Relaxed structures from a DFT study of the aqueous equilibrium [Ce(C5H7O2)(H2O)6]²⁺ ⇌ [Ce(C5H7O2)(OH)(H2O)5]⁺ + H⁺; ligand, in any protonation state: acetylacetonate

They can include metastable forms and fragments. Learned potentials proposed many of the starting structures.

A dissolved species (5 C, 1 Ce, 19 H and 8 O atoms, charge +2, doublet), relaxed in B3LYP-D4 in a continuum of water:
33
pbc="F F F"
Ce 0.841 -0.403 0.654
C -0.855 2.937 -2.254
C -0.938 1.718 -1.372
O 0.08 1.476 -0.64
C -2.108 0.93 -1.388
C -2.353 -0.176 -0.55
C -3.69 -0.869 -0.612
O -1.511 -0.642 0.293
H -0.685 3.826 -1.624
H 0.018 2.842 -2.92
H -1.76 3.086 -2.857
H -2.91 1.237 -2.058
H -4.363 -0.425 -1.356
H -4.165 -0.826 0.382
H -3.533 -1.934 -0.848
O 2.846 -1.077 2.226
O -0.171 -0.795 3.029
O 1.407 1.69 2.062
O 3.048 0.215 -0.582
O 0.647 -1.393 -1.754
O 0.928 -3 0.795
H 3.411 -1.797 1.902
H 3.458 -0.358 2.45
H -1.009 -1.284 3.03
H 0.4 -1.262 3.66
H 1.99 1.566 2.828
H 1.778 2.442 1.574
H 2.934 0.797 -1.35
H 3.728 0.645 -0.038
H 1.457 -1.41 -2.288
H -0.007 -0.923 -2.298
H 0.296 -3.461 0.222
H 0.79 -3.374 1.68

A dissolved species (5 C, 1 Ce, 17 H and 7 O atoms, charge +2, doublet), relaxed in B3LYP-D4 in a continuum of water:
30
pbc="F F F"
Ce 0.805 -0.756 0.398
C -3.649 -0.374 -1.136
C -2.291 0.143 -0.743
O -1.474 -0.718 -0.26
C -1.993 1.508 -0.913
C -0.772 2.122 -0.572
C -0.603 3.605 -0.778
O 0.235 1.5 -0.085
H -3.527 -1.173 -1.887
H -4.299 0.411 -1.542
H -4.132 -0.831 -0.257
H -2.775 2.144 -1.326
H -1.498 4.077 -1.202
H -0.362 4.078 0.188
H 0.256 3.782 -1.446
O -0.182 -2.472 2.053
O 1.373 0.381 2.623
O 0.868 -2.235 -1.697
O 2.912 0.235 -0.72
O 2.786 -2.346 1.048
H 1.874 -0.118 3.288
H 2.964 1.203 -0.767
H 0.138 -2.864 -1.813
H 0.388 -2.798 2.768
H 3.453 -1.986 1.655
H 1.677 -2.739 -1.881
H 3.293 -2.733 0.317
H 3.771 -0.056 -0.374
H -1.027 -2.249 2.476
H 1.788 1.258 2.586

A dissolved species (5 C, 1 Ce, 15 H and 6 O atoms, charge +2, doublet), relaxed in B3LYP-D4 in a continuum of water:
27
pbc="F F F"
Ce -1.027 0.717 -0.578
C 1.717 -3.004 0.386
C 1.29 -1.562 0.464
O 0.268 -1.234 -0.235
C 2.012 -0.667 1.277
C 1.719 0.7 1.436
C 2.589 1.552 2.32
O 0.738 1.293 0.862
H 0.882 -3.644 0.717
H 2.603 -3.216 0.998
H 1.924 -3.264 -0.664
H 2.87 -1.062 1.82
H 3.025 2.367 1.718
H 1.965 2.024 3.097
H 3.395 0.979 2.795
O -2.677 2.147 -1.967
O -2.63 -1.164 -1.209
O 0.06 0.764 -2.863
O -2.713 1.083 1.302
H 0.634 0.022 -3.117
H -2.77 1.98 -2.919
H -2.592 1.846 1.89
H -3.325 -0.976 -1.861
H -0.467 0.972 -3.651
H -3.578 2.3 -1.641
H -2.252 -2.02 -1.466
H -3.66 1.065 1.089

A dissolved species (5 C, 1 Ce, 13 H and 5 O atoms, charge +2, doublet), relaxed in B3LYP-D4 in a continuum of water:
24
pbc="F F F"
Ce 1.473 1.064 -0.012
C -3.115 0.151 -0.083
C -1.657 -0.215 -0.052
O -0.828 0.765 -0.034
C -1.272 -1.567 -0.044
C 0.06 -2.022 -0.018
C 0.346 -3.498 -0.005
O 1.078 -1.242 -0.003
H -3.313 0.765 -0.978
H -3.77 -0.729 -0.092
H -3.35 0.776 0.794
H -2.062 -2.317 -0.058
H -0.569 -4.103 -0.024
H 0.93 -3.744 0.898
H 0.974 -3.753 -0.875
O 0.568 3.446 -0.074
O 2.14 1.297 -2.44
O 2.139 1.284 2.417
H 1.134 4.176 0.227
H -0.308 3.615 0.311
H 2.489 0.517 -2.902
H 2.709 2.038 -2.707
H 1.431 1.323 3.082
H 2.775 1.973 2.671

A dissolved species (5 C, 1 Ce, 19 H and 8 O atoms, charge +2, doublet), relaxed in B3LYP-D4 in a continuum of water:
33
pbc="F F F"
Ce 0.09 0.16 1.112
C 0.044 2.158 -3.181
C -0.097 1.018 -2.206
O 0.062 1.307 -0.969
C -0.392 -0.272 -2.684
C -0.572 -1.416 -1.88
C -0.905 -2.733 -2.533
O -0.473 -1.424 -0.607
H -0.101 1.843 -4.223
H 1.045 2.608 -3.07
H -0.691 2.941 -2.93
H -0.505 -0.393 -3.761
H -0.982 -2.656 -3.625
H -1.857 -3.11 -2.125
H -0.128 -3.472 -2.274
O 2.041 1.77 1.758
O 0.265 -2.204 2.223
O -1.149 2.394 1.615
O -2.416 -0.389 1.484
O 2.372 -0.692 0.21
O 0.048 0.502 3.738
H 0.896 -2.292 2.956
H -0.427 -0.176 4.244
H 2.649 1.995 1.035
H -0.943 2.807 2.469
H 3.124 -0.72 0.823
H -2.841 0.001 2.264
H -1.011 3.089 0.953
H -2.644 -1.332 1.509
H 0.923 0.558 4.153
H 0.488 -2.921 1.608
H 1.747 2.623 2.115
H 2.341 -1.571 -0.2

A dissolved species (5 C, 1 Ce, 19 H and 8 O atoms, charge +2, doublet), relaxed in B3LYP-D4 in a continuum of water:
33
pbc="F F F"
Ce -0.63 -0.614 0.719
C 0.816 -0.317 -3.774
C 0.634 0.181 -2.364
O -0.134 -0.514 -1.612
C 1.288 1.359 -1.955
C 1.15 1.97 -0.692
C 1.832 3.289 -0.43
O 0.463 1.486 0.269
H 1.226 -1.34 -3.745
H 1.48 0.325 -4.367
H -0.168 -0.379 -4.266
H 1.907 1.869 -2.693
H 2.484 3.191 0.453
H 1.068 4.046 -0.185
H 2.424 3.636 -1.286
O -0.46 -3.188 0.491
O -2.266 1.271 1.395
O -2.213 -1.65 2.562
O 1.883 -1.279 0.516
O -2.856 -1.199 -0.476
O 0.479 -0.087 3.021
H -1.081 -3.733 0.999
H 0.416 -3.574 0.651
H -2.968 1.068 2.034
H -1.839 2.077 1.728
H -1.784 -2.275 3.167
H -2.676 -1.021 3.138
H 2.382 -1.307 1.347
H 2.377 -0.67 -0.057
H -2.748 -1.615 -1.346
H -3.463 -1.778 0.011
H -0.134 0.12 3.744
H 1.11 0.651 3.004

A dissolved species (5 C, 1 Ce, 19 H and 8 O atoms, charge +2, doublet), relaxed in B3LYP-D4 in a continuum of water:
33
pbc="F F F"
Ce 0.301 0.089 1.05
C -0.886 2.148 -3.082
C -0.581 0.989 -2.168
O -0.275 1.281 -0.964
C -0.644 -0.327 -2.672
C -0.363 -1.489 -1.932
C -0.465 -2.836 -2.598
O -0.014 -1.491 -0.7
H -1.714 2.737 -2.655
H -1.152 1.828 -4.098
H -0.007 2.812 -3.126
H -0.925 -0.451 -3.717
H 0.506 -3.353 -2.523
H -0.759 -2.764 -3.653
H -1.2 -3.453 -2.055
O -0.785 -1.972 2.234
O 0.065 2.625 1.658
O 2.27 -1.501 1.698
O -2.256 0.462 1.204
O 2.555 1.041 0.217
O 0.589 0.484 3.635
H -0.473 -2.196 3.125
H -0.007 1.127 4.05
H 0.813 3.013 2.141
H 2.533 1.953 -0.115
H -2.569 1.355 0.993
H 1.987 -2.279 2.203
H -0.016 3.155 0.849
H -2.679 0.232 2.046
H 0.554 -0.3 4.205
H 3.004 -1.122 2.206
H -0.726 -2.798 1.727
H 3.318 1.001 0.814

A dissolved species (5 C, 1 Ce, 21 H and 9 O atoms, charge +2, doublet), relaxed in B3LYP-D4 in a continuum of water:
36
pbc="F F F"
Ce 0.085 0.634 -0.913
C -1.022 0.245 3.739
C -0.541 -0.247 2.398
O -0.61 0.583 1.433
C -0.055 -1.566 2.279
C 0.377 -2.172 1.083
C 0.828 -3.61 1.109
O 0.412 -1.589 -0.054
H -2.076 0.558 3.652
H -0.443 1.139 4.026
H -0.933 -0.514 4.527
H -0.044 -2.177 3.181
H 0.202 -4.198 0.418
H 1.864 -3.673 0.737
H 0.774 -4.052 2.112
O 1.543 2.73 -1.55
O -0.976 1.812 -3.015
O 2.081 -0.04 -2.484
O -1.006 2.854 0.026
O 2.287 0.696 0.53
O -0.732 -1.116 -2.732
O -2.503 0.139 -0.809
H 1.053 3.556 -1.412
H 1.84 2.761 -2.473
H -1.888 1.549 -3.217
H -0.994 2.781 -2.978
H 2.091 -0.982 -2.718
H 2.95 0.13 -2.089
H -1.823 3.149 -0.405
H -1.278 2.497 0.891
H 2.185 0.252 1.388
H 2.614 1.584 0.741
H -0.4 -1.999 -2.502
H -0.414 -0.953 -3.634
H -2.687 -0.631 -1.371
H -2.762 -0.13 0.087

A dissolved species (5 C, 1 Ce, 19 H and 8 O atoms, charge +2, doublet), relaxed in B3LYP-D4 in a continuum of water:
33
pbc="F F F"
Ce -0.033 -1.143 -0.223
C 2.473 2.841 0.46
C 1.213 2.028 0.305
O 1.367 0.792 0.022
C -0.039 2.654 0.467
C -1.286 2.017 0.314
C -2.552 2.818 0.476
O -1.429 0.777 0.035
H 2.271 3.893 0.7
H 3.056 2.786 -0.474
H 3.094 2.397 1.255
H -0.043 3.717 0.704
H -3.167 2.367 1.273
H -3.139 2.758 -0.456
H -2.359 3.871 0.716
O 0.128 -0.781 2.341
O 2.332 -2.063 0.421
O -1.689 -1.212 -2.227
O -0.046 -3.743 -0.706
O -2.122 -2.216 0.91
O 1.286 -1.281 -2.458
H -0.231 -4.315 0.057
H 2.998 -1.364 0.519
H -2.59 -0.92 -2.013
H 0.845 -0.175 2.589
H -2.703 -2.7 0.303
H 2.214 -1.001 -2.402
H -2.7 -1.577 1.356
H 0.762 -4.105 -1.103
H 2.724 -2.705 -0.192
H 0.913 -0.782 -3.202
H 0.248 -1.563 2.902
H -1.796 -2.07 -2.669

A dissolved species (5 C, 1 Ce, 17 H and 7 O atoms, charge +2, doublet), relaxed in B3LYP-D4 in a continuum of water:
30
pbc="F F F"
Ce -1.002 0.277 -0.633
C 2.665 -2.648 0.015
C 1.83 -1.424 0.286
O 0.789 -1.275 -0.444
C 2.219 -0.527 1.299
C 1.52 0.64 1.661
C 2.057 1.515 2.762
O 0.428 1.024 1.112
H 2.04 -3.547 0.146
H 3.541 -2.715 0.673
H 2.996 -2.636 -1.036
H 3.132 -0.756 1.848
H 2.238 2.526 2.363
H 1.295 1.612 3.553
H 2.986 1.123 3.196
O 0.028 2.331 -1.765
O -3.074 1.035 -2.056
O -2.413 -1.796 -0.119
O -0.762 -0.775 -2.991
O -2.662 1.208 1.112
H -0.279 -1.616 -3.032
H -3.327 1.97 -1.985
H 0.265 3.093 -1.212
H -3.425 1.709 0.784
H -2.974 -1.765 0.672
H -1.581 -0.921 -3.491
H -0.399 2.702 -2.553
H -1.957 -2.652 -0.082
H -2.282 1.748 1.824
H -3.894 0.539 -1.904

A dissolved species (5 C, 1 Ce, 21 H and 9 O atoms, charge +2, doublet), relaxed in B3LYP-D4 in a continuum of water:
36
pbc="F F F"
Ce -0.372 0.125 -1.038
C -1.371 -0.186 3.636
C -0.477 -0.198 2.422
O -1.062 -0.182 1.288
C 0.922 -0.228 2.596
C 1.871 -0.294 1.556
C 3.336 -0.395 1.899
O 1.581 -0.284 0.313
H -2.05 -1.053 3.595
H -2.001 0.719 3.612
H -0.807 -0.21 4.578
H 1.298 -0.243 3.618
H 3.877 0.443 1.428
H 3.743 -1.324 1.468
H 3.52 -0.386 2.981
O -2.993 0.162 -0.638
O 1.412 1.444 -2.438
O -1.056 -2.38 -0.725
O 1.258 -1.564 -2.283
O 0.168 2.383 0.198
O -1.481 2.182 -2.254
O -1.355 -0.675 -3.354
H -3.012 -0.109 0.296
H -3.514 -0.504 -1.112
H 1.591 2.317 -2.054
H 2.276 1.004 -2.476
H -0.345 -2.945 -1.067
H -1.141 -2.613 0.213
H 1.472 -1.329 -3.199
H 2.11 -1.572 -1.818
H -0.549 3.036 0.176
H 0.39 2.278 1.137
H -2.43 2.062 -2.415
H -1.103 2.414 -3.118
H -2.201 -0.265 -3.594
H -1.506 -1.63 -3.429

A dissolved species (5 C, 1 Ce, 23 H and 10 O atoms, charge +2, doublet), relaxed in B3LYP-D4 in a continuum of water:
39
pbc="F F F"
Ce 0.233 -0.209 -0.961
C -1.607 -1.747 3.189
C -0.985 -0.74 2.257
O -0.783 -1.131 1.057
C -0.667 0.544 2.737
C -0.13 1.597 1.965
C 0.132 2.929 2.623
O 0.154 1.514 0.726
H -0.972 -2.647 3.227
H -2.584 -2.058 2.783
H -1.745 -1.355 4.205
H -0.877 0.751 3.785
H 1.202 3.177 2.52
H -0.143 2.939 3.685
H -0.433 3.713 2.091
O 1.973 -0.408 -3.142
O 2.635 1.122 -0.953
O -1.422 -2.451 -1.167
O -0.056 2.114 -2.183
O 2.169 -0.866 0.91
O -0.963 -0.418 -3.349
O -2.28 0.603 -0.889
O 1.455 -2.556 -1.272
H 2.176 -1.358 -3.129
H 1.576 -0.24 -4.01
H 2.558 2.087 -0.899
H 2.87 0.924 -1.877
H -2.272 -2.275 -1.597
H -1.591 -2.362 -0.209
H 0.379 2.836 -1.702
H 0.33 2.136 -3.073
H 1.881 -0.633 1.806
H 2.78 -0.156 0.645
H -1.925 -0.35 -3.242
H -0.82 -1.288 -3.754
H -2.307 1.537 -1.152
H -2.617 0.589 0.021
H 0.738 -3.211 -1.238
H 1.938 -2.653 -0.434

A dissolved species (5 C, 1 Ce, 15 H and 6 O atoms, charge +2, doublet), relaxed in B3LYP-D4 in a continuum of water:
27
pbc="F F F"
Ce 1.396 0.42 0.023
C -2.416 -1.022 2.403
C -1.63 -0.666 1.169
O -0.421 -0.287 1.354
C -2.239 -0.76 -0.097
C -1.609 -0.458 -1.318
C -2.365 -0.615 -2.609
O -0.397 -0.05 -1.416
H -1.889 -1.822 2.949
H -3.438 -1.347 2.172
H -2.452 -0.146 3.072
H -3.274 -1.097 -0.135
H -3.398 -0.952 -2.453
H -1.837 -1.341 -3.25
H -2.369 0.347 -3.147
O 2.694 -0.096 -2.123
O 1.891 1.66 2.224
O 1.594 2.868 -0.637
O 2.795 -1.526 0.856
H 3.617 0.193 -2.206
H 2.275 0.12 -2.971
H 1.795 1.163 3.053
H 2.732 2.137 2.303
H 1.476 3.088 -1.575
H 1.059 3.516 -0.149
H 2.651 -1.841 1.763
H 3.759 -1.487 0.743
